Relaxed surfaces of Sc5N4 (R-3m)

Miller indices refer to the conventional cell with roughly a = 3.2 Å, c = 39.4 Å. A slab's termination, or an adsorbate's site, needn't be the most stable one. Unless it was free, the lattice is the bulk crystal's, which may come from another functional.

A (0001) slab (4 N and 5 Sc atoms), relaxed in r2SCAN:
9
Lattice="3.2033 0 0 -1.6017 2.7742 0 0 0 25.0194" pbc="T T F"
Sc 0 0 7.431
N 0 1.849 8.558
Sc 1.602 0.925 9.979
N 0 0 11.2
Sc 0 1.849 12.51
N 1.602 0.925 13.819
Sc 0 0 15.04
N 0 1.849 16.462
Sc 1.602 0.925 17.589

A (1 0 -1 10) slab (20 N and 25 Sc atoms), relaxed in r2SCAN:
45
Lattice="3.2033 0 0 0 16.0294 0 0 0 24.1689" pbc="T T F"
Sc 0 6.666 7.433
N 1.602 1.601 7.578
Sc 0 2.959 7.585
N 1.602 8.022 7.566
N 1.602 11.239 7.623
N 1.602 14.43 7.634
Sc 0 9.777 7.654
Sc 0 12.847 7.694
Sc 0 15.918 7.672
N 0 3.224 9.733
N 0 0.001 9.816
Sc 1.602 4.67 9.831
Sc 1.602 8.146 9.752
N 0 9.629 9.834
Sc 1.602 1.533 9.853
Sc 1.602 11.285 9.865
N 0 12.84 9.852
Sc 1.602 14.415 9.879
N 1.602 4.824 12.019
Sc 0 9.749 12.036
Sc 0 0 12.084
N 1.602 1.603 12.057
Sc 0 3.155 12.074
Sc 0 6.281 12.133
N 1.602 11.205 12.15
Sc 0 12.875 12.095
N 1.602 14.427 12.112
Sc 1.602 1.615 14.289
N 0 3.19 14.317
Sc 1.602 4.744 14.304
N 0 6.401 14.335
Sc 1.602 11.359 14.338
Sc 1.602 14.497 14.316
N 0 -0.001 14.352
Sc 1.602 7.884 14.417
N 0 12.805 14.436
Sc 0 0.112 16.497
N 1.602 1.6 16.535
Sc 0 3.182 16.475
N 1.602 4.79 16.545
Sc 0 6.252 16.515
N 1.602 8.007 16.603
Sc 0 13.07 16.584
N 1.602 14.429 16.591
Sc 0 9.364 16.736

A (10-17) slab (20 N and 25 Sc atoms), relaxed in r2SCAN:
45
Lattice="3.2033 0 0 -1.6017 14.6059 0 0 0 26.9943" pbc="T T F"
Sc 0 7.405 7.452
N 1.602 8.714 7.784
Sc 0 10.379 8.158
N 1.602 11.825 8.367
Sc 0 13.389 8.67
N 0 0.334 8.859
Sc 1.602 1.806 9.112
N 0 3.467 9.29
Sc 1.602 4.833 9.398
Sc 1.602 8.408 9.967
N 0 9.877 10.294
Sc 1.602 11.508 10.57
N 0 13.039 10.808
Sc 1.602 14.594 11.069
N 1.602 1.582 11.259
Sc 0 3.095 11.504
N 1.602 4.783 11.669
Sc 0 6.158 12.003
Sc 0 9.648 12.473
N 1.602 11.068 12.812
Sc 0 12.736 13.019
N 1.602 14.249 13.281
Sc 1.602 1.229 13.497
N 0 2.816 13.714
Sc 1.602 4.329 13.975
N 0 5.996 14.182
Sc 1.602 7.416 14.521
Sc 1.602 10.906 14.991
N 0 12.282 15.326
Sc 1.602 13.97 15.491
N 1.602 0.877 15.736
Sc 0 2.471 15.926
N 1.602 4.025 16.186
Sc 0 5.557 16.424
N 1.602 7.187 16.7
Sc 0 8.656 17.027
Sc 0 12.232 17.597
N 1.602 13.598 17.705
Sc 1.602 0.653 17.883
N 0 2.125 18.136
Sc 1.602 3.676 18.324
N 0 5.24 18.627
Sc 1.602 6.685 18.837
N 0 8.351 19.21
Sc 1.602 9.66 19.542

A (10-14) slab (16 N and 20 Sc atoms), relaxed in r2SCAN:
36
Lattice="3.2033 0 0 0 13.6056 0 0 0 27.2771" pbc="T T F"
Sc 0 7.543 8.196
N 1.602 8.794 8.514
Sc 0 10.435 9.029
N 1.602 11.822 9.374
Sc 0 13.341 9.835
N 1.602 1.218 10.191
Sc 0 2.637 10.614
Sc 1.602 8.369 10.725
N 1.602 4.209 10.989
N 0 9.757 11.123
Sc 0 5.541 11.249
Sc 1.602 11.313 11.56
N 0 12.77 11.935
Sc 1.602 0.655 12.362
N 0 2.168 12.732
Sc 1.602 3.625 13.144
Sc 0 9.317 13.329
N 0 5.207 13.521
N 1.602 10.661 13.756
Sc 1.602 6.551 13.948
Sc 0 12.244 14.133
N 1.602 0.094 14.545
Sc 0 1.608 14.915
N 1.602 3.098 15.342
Sc 0 4.555 15.717
Sc 1.602 10.327 16.028
N 1.602 6.111 16.154
N 0 11.659 16.288
Sc 0 7.499 16.552
Sc 1.602 13.231 16.663
N 0 1.045 17.086
Sc 1.602 2.527 17.442
N 0 4.047 17.903
Sc 1.602 5.433 18.248
N 0 7.075 18.763
Sc 1.602 8.325 19.081

A (10-11) slab (16 N and 20 Sc atoms), relaxed in r2SCAN with the first 20 atoms held:
36
Lattice="3.2033 0 0 -1.6017 13.1258 0 0 0 29.8684" pbc="T T F"
Sc 1.602 10.869 11.883
Sc 1.602 2.843 12.45
N 0 12.141 12.721
Sc 0 8.404 12.985
N 0 4.34 13.272
Sc 0 0.391 13.551
N 1.602 9.568 13.829
Sc 1.602 5.503 14.117
N 1.602 1.767 14.38
Sc 0 11.065 14.651
Sc 0 3.038 15.218
N 1.602 12.336 15.488
Sc 1.602 8.6 15.752
N 1.602 4.535 16.039
Sc 1.602 0.586 16.318
N 0 9.763 16.597
Sc 0 5.699 16.884
N 0 1.962 17.148
Sc 1.602 11.26 17.418
Sc 1.602 3.234 17.985
Sc 0 8.386 7.5
N 1.602 9.429 8.234
Sc 0 10.764 9.259
N 1.602 12.02 10.013
Sc 1.602 8.19 10.196
Sc 1.602 0.211 10.884
N 0 9.445 11.019
N 0 1.56 11.672
N 0 12.543 18.197
N 0 4.658 18.85
Sc 0 0.767 18.984
Sc 1.602 5.913 19.673
N 1.602 2.083 19.856
Sc 0 3.339 20.61
N 1.602 4.674 21.635
Sc 0 5.717 22.369

A (11-29) slab (28 N and 35 Sc atoms), relaxed in r2SCAN with the first 24 atoms held:
63
Lattice="5.5484 0 0 -0.9247 13.947 0 0 0 25.2122" pbc="T T F"
Sc 4.624 11.74 10.697
N 1.849 7.472 10.837
Sc 4.624 3.095 10.936
N 0.925 12.973 11.149
Sc 3.699 8.819 11.331
Sc 3.699 0.162 11.566
N 0 9.954 11.748
Sc 2.774 5.886 11.961
N 0 1.509 12.061
Sc 1.849 11.188 12.2
N 4.624 6.92 12.34
Sc 1.849 2.543 12.44
N 3.699 12.421 12.653
Sc 0.925 8.267 12.835
Sc 0 13.557 13.07
N 2.774 9.403 13.251
Sc 0 5.334 13.464
N 2.774 0.957 13.564
Sc 4.624 10.636 13.704
N 1.849 6.368 13.844
Sc 4.624 1.991 13.944
N 0.925 11.87 14.157
Sc 3.699 7.715 14.338
Sc 2.774 13.005 14.573
Sc 0.252 7.555 7.48
N 3.021 3.148 7.757
Sc 4.692 4.069 7.83
Sc -0.685 12.78 7.83
N 1.933 8.478 7.993
N 0.911 13.922 8.295
Sc 3.633 9.823 8.4
Sc 3.522 1.305 8.581
N -0.052 11.106 8.782
Sc 2.839 6.93 8.948
N -0.02 2.672 9.136
N 4.68 8.089 9.224
Sc 1.856 3.651 9.295
Sc 1.808 12.31 9.278
N 3.713 13.522 9.525
Sc 0.927 9.36 9.789
Sc 0.884 0.771 10.028
N 2.783 10.492 10.202
Sc 0.031 6.42 10.402
N 2.757 2.026 10.527
N 0.004 8.879 14.774
Sc 2.806 4.747 15.018
N -0.017 0.401 15.117
Sc 1.874 10.054 15.253
N 4.635 5.752 15.4
Sc 1.834 1.43 15.491
N 3.657 11.331 15.773
Sc 0.898 7.157 15.964
Sc -0.006 12.455 16.035
N 2.815 8.285 16.165
N 1.886 13.774 16.508
Sc 0.2 4.285 16.606
N 1.87 5.321 16.707
Sc 4.762 9.477 16.714
Sc 4.527 0.957 16.893
N 0.933 10.911 17.019
Sc 3.568 6.741 17.248
N -0.291 7.699 17.547
Sc 2.52 11.991 17.459

A (11-29) slab (28 N and 35 Sc atoms), relaxed in r2SCAN:
63
Lattice="5.5484 0 0 -0.9247 13.947 0 0 0 25.1902" pbc="T T F"
Sc 1.126 0.676 7.538
Sc 0.273 6.249 7.949
N 3.012 10.455 7.872
N 2.707 1.855 8.041
Sc 4.406 2.891 7.999
Sc 4.638 11.513 8.193
N 1.894 7.227 8.44
N 0.864 13 8.519
Sc 3.586 8.774 8.729
Sc 3.632 0.13 9.006
N -0.061 9.929 9.247
N -0.014 1.5 9.281
Sc 2.89 5.781 9.411
Sc 1.853 11.112 9.426
Sc 1.795 2.597 9.744
N 4.733 6.834 9.668
N 3.691 12.391 10.003
Sc 0.917 8.24 10.168
Sc -0.028 13.535 10.441
N 2.757 9.346 10.647
N 2.773 0.936 10.884
Sc 0.078 5.291 10.905
Sc 4.626 10.601 11.111
Sc 4.608 2.022 11.233
N 1.911 6.315 11.327
N 0.897 11.871 11.552
Sc 3.702 7.686 11.769
Sc 2.746 13.008 11.937
N 0.007 8.831 12.157
N 5.51 0.422 12.391
Sc 2.806 4.744 12.444
Sc 1.849 10.084 12.595
Sc 1.818 1.478 12.746
N 4.662 5.8 12.799
N 3.691 11.338 13.034
Sc 0.953 7.161 13.253
Sc -0.003 12.483 13.421
N 2.802 8.298 13.638
N 1.788 13.853 13.863
Sc 0.015 4.2 13.958
Sc 4.621 9.568 14.079
Sc 4.546 0.931 14.285
N 1.851 5.286 14.306
N 0.942 10.823 14.543
Sc 3.727 6.633 14.749
Sc 2.782 11.929 15.022
N 0.008 7.777 15.187
Sc 2.828 3.625 15.446
N 4.515 13.335 15.523
Sc 1.734 0.441 15.779
Sc 1.846 9.057 15.765
N 4.637 4.722 15.909
N 3.76 10.24 15.943
Sc 0.992 6.091 16.184
Sc 0.113 11.395 16.461
N 2.835 7.169 16.671
N 1.805 12.941 16.75
Sc 4.609 8.656 16.997
N 1.917 4.367 17.149
Sc 0.218 3.33 17.191
Sc 3.425 13.92 17.242
N 0.687 9.713 17.318
Sc 3.497 5.546 17.652
